Relaxed crystal structures

(NO)(BF4) (Pnma), relaxed in r2SCAN+rVV10:
{"group": "Pnma", "cell": {"a": 9.042, "b": 5.041, "c": 6.897}, "sites": [["N", "4c", 0.2217, 0.25, 0.1431], ["O", "4c", 0.1269, 0.25, 0.2359], ["B", "4c", 0.091, 0.25, 0.7196], ["F", "4c", 0.2052, 0.25, 0.5823], ["F", "4c", -0.0464, 0.25, 0.6306], ["F", "8d", 0.1071, 0.0241, 0.8379]]}

Be2NOF5 (P212121), relaxed in r2SCAN+rVV10:
{"group": "P2_12_12_1", "cell": {"a": 6.782, "b": 9.844, "c": 6.766}, "sites": [["Be", "4a", 0.0354, 0.1104, 0.1082], ["Be", "4a", 0.6677, 0.6324, 0.6922], ["F", "4a", -0.1187, 0.0671, -0.0396], ["F", "4a", 0.8244, 0.6527, 0.8482], ["F", "4a", 0.0474, 0.0017, 0.2776], ["F", "4a", 0.2454, 0.129, 0.0197], ["F", "4a", -0.0183, 0.2477, 0.2102], ["N", "4a", 0.3968, 0.4275, 0.3609], ["O", "4a", 0.3085, 0.34, 0.3988]]}

(NO)F·3HF (Cc), relaxed in r2SCAN+rVV10:
{"group": "Cc", "cell": {"a": 8.718, "b": 7.495, "c": 5.602, "beta": 101.65}, "sites": [["F", "4a", -0.2581, 0.2534, 0.2489], ["F", "4a", -0.25, 0.5742, 0.25], ["F", "4a", -0.3983, 0.0862, -0.0955], ["F", "4a", -0.0924, 0.09, 0.5674], ["H", "4a", -0.252, 0.4434, 0.2474], ["H", "4a", -0.3385, 0.1524, 0.0427], ["H", "4a", -0.16, 0.1561, 0.4345], ["N", "4a", -0.0049, 0.2964, -0.1419], ["O", "4a", -0.0056, 0.2316, 0.0291]]}

SiNOF5 (P1), relaxed in r2SCAN+rVV10:
{"group": "P1", "cell": {"a": 4.646, "b": 4.818, "c": 5.154, "alpha": 95.53, "beta": 92.99, "gamma": 64.01}, "sites": [["Si", "1a", 0, 0, 0], ["F", "1a", 0.0281, 0.1788, 0.2897], ["F", "1a", -0.0539, -0.1575, -0.2948], ["F", "1a", 0.3101, -0.3111, 0.0578], ["F", "1a", 0.0273, 0.2694, -0.1453], ["F", "1a", -0.3448, 0.0328, 0.0845], ["N", "1a", 0.4559, 0.1677, 0.5231], ["O", "1a", 0.4451, 0.3957, 0.5373]]}

(NO)(PF6) (P21), relaxed in r2SCAN+rVV10:
{"group": "P2_1", "cell": {"a": 5.04, "b": 5.789, "c": 7.22, "beta": 94.63}, "sites": [["P", "2a", 0.2441, 0, 0.2538], ["F", "2a", 0.2853, 0.273, 0.2312], ["F", "2a", 0.2024, -0.2768, 0.2795], ["F", "2a", 0.014, 0.0477, 0.3955], ["F", "2a", 0.4751, -0.0528, 0.1177], ["F", "2a", 0.4639, -0.0032, 0.4309], ["F", "2a", 0.0224, -0.0001, 0.0817], ["N", "2a", 0.2425, 0.0957, 0.7019], ["O", "2a", 0.2399, -0.0669, 0.7721]]}
